Relaxed structures: Fm-3m Al(100) on R-3 CaSnF6(11-20)

11 cells of Al(100) on 2 of CaSnF6(11-20), with [01-2] along [1-100]; the film is strained by +4.4% and +0.2% in the plane and −2.1% along its normal. The learned potential PET-MAD placed the film on the substrate, for up to three pairs of terminations. DFT then relaxed up to 6 Å on each side of the interface, with the rest of the substrate held and the rest of the film rigid, and the same atoms of each slab alone.

The interface (Al66Ca14F84Sn14), relaxed in r2SCAN+rVV10:
178
Lattice="-4.5502 7.7252 0 -7.227 -7.7252 0 0 0 43.2" pbc="T T F"
F -7.366 -5.444 6.612
F -6.027 2.281 6.612
F -4.813 -4.579 7.049
F -6.375 -2.203 7.043
F -3.474 3.147 7.049
F -5.037 5.522 7.043
Ca -7.255 -7.555 7.768
Sn -6.492 -4.065 7.827
Ca -5.917 0.17 7.768
Sn -5.154 3.66 7.827
F -8.238 -3.504 8.544
F -6.899 4.221 8.544
F -9.886 -0.501 8.661
F -3.997 -0.501 8.661
F -6.681 -5.745 8.963
F -5.342 1.98 8.963
F -5.546 -3.301 9.411
F -7.21 -0.604 9.357
F -1.321 -0.604 9.357
F -4.208 4.425 9.411
F -8.464 1.72 9.536
F -2.575 1.72 9.536
Sn -8.857 -0.043 10.309
Sn -2.968 -0.043 10.309
Ca -8.174 3.784 10.342
Ca -2.285 3.784 10.342
F -9.119 -1.846 11.024
F -3.23 -1.846 11.024
F -10.51 0.508 11.213
F -4.621 0.509 11.213
F -7.601 -4.456 11.436
F -6.263 3.269 11.436
F -7.783 0.483 11.877
F -1.894 0.483 11.877
F -4.851 -4.458 12.196
F -6.253 -2.077 12.203
F -3.512 3.267 12.196
F -4.915 5.648 12.203
Sn -6.558 -3.863 12.997
Ca -5.889 0 12.997
Ca 0 0 12.997
Sn -5.219 3.863 12.997
F -6.863 -5.648 13.791
F -8.265 -3.267 13.798
F -5.524 2.077 13.791
F -6.926 4.458 13.798
F -9.842 -0.59 13.99
F -3.953 -0.59 13.99
F -5.549 -3.273 14.592
F -4.21 4.452 14.592
F -7.126 -0.595 14.784
F -1.237 -0.595 14.784
F -8.528 1.785 14.791
F -2.639 1.785 14.791
Ca -3.614 -3.863 15.585
Sn -8.833 0 15.585
Sn -2.944 0 15.585
Ca -2.275 3.863 15.585
F -9.138 -1.785 16.379
F -3.249 -1.785 16.379
F -10.54 0.595 16.386
F -4.651 0.595 16.386
F -7.567 -4.452 16.578
F -6.229 3.273 16.578
F -7.824 0.59 17.18
F -1.935 0.59 17.18
F -4.851 -4.458 17.372
F -6.253 -2.077 17.379
F -3.512 3.267 17.372
F -4.915 5.648 17.379
Sn -6.558 -3.863 18.173
Ca -5.889 0 18.173
Ca 0 0 18.173
Sn -5.219 3.863 18.173
F -6.903 -5.64 18.97
F -8.256 -3.283 18.976
F -3.901 -0.668 18.98
F -5.601 2.086 18.951
F -6.897 4.503 18.977
F -9.988 -0.591 19.356
F -4.131 4.372 19.736
F -5.574 -3.308 19.774
F -7.22 -0.658 19.866
F -2.847 1.75 19.99
F -1.254 -0.415 20.122
F -8.61 1.671 20.093
Sn -3.123 -0.067 20.672
Ca -8.181 3.778 20.699
Ca -9.324 -4.022 20.796
Sn -8.821 -0.123 20.876
F -4.944 0.353 21.303
F -3.354 -1.845 21.46
F -9.038 -1.94 21.572
F -6.242 3.599 21.78
F -10.414 0.415 21.922
F -7.779 -5.111 22.102
F -7.725 0.428 22.42
F -6.296 -2.174 22.477
F -2.528 0.497 22.478
F -3.503 3.625 22.461
F -4.62 -4.436 22.557
F -5.186 5.899 23.118
Ca -0.448 0.508 23.184
Ca -5.81 -0.181 23.342
Sn -5.19 3.921 23.399
Sn -6.338 -3.913 23.62
F -5.237 1.959 23.711
F -6.746 4.005 24.706
F -8.08 -5.842 24.916
F -8.281 -2.73 25.048
F -5.532 -1.775 24.972
F -3.964 4.205 25.004
Al -6.945 3.666 26.6
Al -7.899 -5.671 26.671
Al -5.065 -4.822 26.734
Al -8.496 -2.619 26.746
Al -5.489 -1.93 26.746
Al -9.06 0.184 26.719
Al -2.755 -1.193 26.787
Al -6.294 0.913 26.788
Al -3.544 1.399 26.795
Al -4.044 4.29 26.833
Al -4.549 7.053 26.816
Al -6.762 -3.741 28.556
Al -7.326 -0.944 28.618
Al -2.304 3.243 28.581
Al -6.18 -6.566 28.683
Al -3.955 -3.058 28.671
Al -10.13 -1.645 28.699
Al -4.558 -0.242 28.722
Al -1.752 0.446 28.717
Al -7.945 1.879 28.711
Al -5.161 2.574 28.665
Al -5.739 5.348 28.672
Al -4.007 4.303 30.546
Al -7.862 -5.495 30.557
Al -5.082 -4.793 30.583
Al -8.437 -2.715 30.556
Al -5.673 -2.02 30.565
Al -2.864 -1.301 30.597
Al -9.032 0.106 30.586
Al -6.235 0.801 30.601
Al -3.452 1.518 30.585
Al -6.826 3.614 30.583
Al -4.62 7.111 30.596
Al -6.181 -6.57 32.512
Al -6.765 -3.761 32.512
Al -3.966 -3.058 32.512
Al -10.147 -1.654 32.512
Al -7.348 -0.952 32.512
Al -4.55 -0.249 32.512
Al -1.752 0.453 32.512
Al -7.932 1.858 32.512
Al -5.134 2.56 32.512
Al -2.336 3.262 32.512
Al -5.718 5.369 32.512
Al -7.873 -5.52 34.487
Al -5.075 -4.817 34.487
Al -8.457 -2.71 34.487
Al -5.659 -2.008 34.487
Al -2.861 -1.306 34.487
Al -9.041 0.099 34.487
Al -6.243 0.801 34.487
Al -3.445 1.503 34.487
Al -6.827 3.61 34.487
Al -4.029 4.312 34.487
Al -4.613 7.122 34.487
Al -6.183 -6.573 36.484
Al -6.766 -3.764 36.484
Al -3.968 -3.062 36.484
Al -10.149 -1.657 36.484
Al -7.35 -0.955 36.484
Al -4.552 -0.252 36.484
Al -1.754 0.45 36.484
Al -7.934 1.854 36.484
Al -5.136 2.557 36.484
Al -2.338 3.259 36.484
Al -5.72 5.366 36.484

The strained slab of Fm-3m Al(100) alone (Al66), relaxed in r2SCAN+rVV10:
66
Lattice="-4.5502 7.7252 0 -7.227 -7.7252 0 0 0 23.04" pbc="T T F"
Al -7.865 -5.528 6.687
Al -5.067 -4.825 6.687
Al -8.449 -2.718 6.687
Al -5.651 -2.016 6.687
Al -2.852 -1.314 6.687
Al -9.033 0.091 6.687
Al -6.234 0.793 6.687
Al -3.436 1.495 6.687
Al -6.818 3.602 6.687
Al -4.02 4.305 6.687
Al -4.604 7.114 6.687
Al -6.174 -6.581 8.66
Al -6.758 -3.771 8.66
Al -3.959 -3.069 8.66
Al -10.14 -1.665 8.66
Al -7.341 -0.962 8.66
Al -4.543 -0.26 8.66
Al -1.745 0.442 8.66
Al -7.925 1.847 8.66
Al -5.127 2.549 8.66
Al -2.329 3.251 8.66
Al -5.711 5.358 8.66
Al -7.864 -5.527 10.576
Al -5.066 -4.824 10.576
Al -8.448 -2.717 10.576
Al -5.65 -2.015 10.576
Al -2.852 -1.313 10.576
Al -9.032 0.092 10.576
Al -6.234 0.794 10.576
Al -3.436 1.496 10.576
Al -6.818 3.603 10.576
Al -4.02 4.306 10.576
Al -4.604 7.115 10.576
Al -6.173 -6.579 12.513
Al -6.757 -3.77 12.513
Al -3.959 -3.068 12.513
Al -10.139 -1.663 12.513
Al -7.341 -0.961 12.513
Al -4.543 -0.259 12.513
Al -1.744 0.444 12.513
Al -7.925 1.848 12.513
Al -5.127 2.55 12.513
Al -2.328 3.253 12.513
Al -5.711 5.359 12.513
Al -7.866 -5.529 14.488
Al -5.068 -4.827 14.488
Al -8.45 -2.72 14.488
Al -5.652 -2.018 14.488
Al -2.853 -1.315 14.488
Al -9.034 0.089 14.488
Al -6.236 0.791 14.488
Al -3.437 1.494 14.488
Al -6.82 3.601 14.488
Al -4.021 4.303 14.488
Al -4.605 7.112 14.488
Al -6.175 -6.583 16.485
Al -6.759 -3.773 16.485
Al -3.961 -3.071 16.485
Al -10.141 -1.666 16.485
Al -7.343 -0.964 16.485
Al -4.545 -0.262 16.485
Al -1.746 0.44 16.485
Al -7.927 1.845 16.485
Al -5.129 2.547 16.485
Al -2.33 3.249 16.485
Al -5.713 5.356 16.485
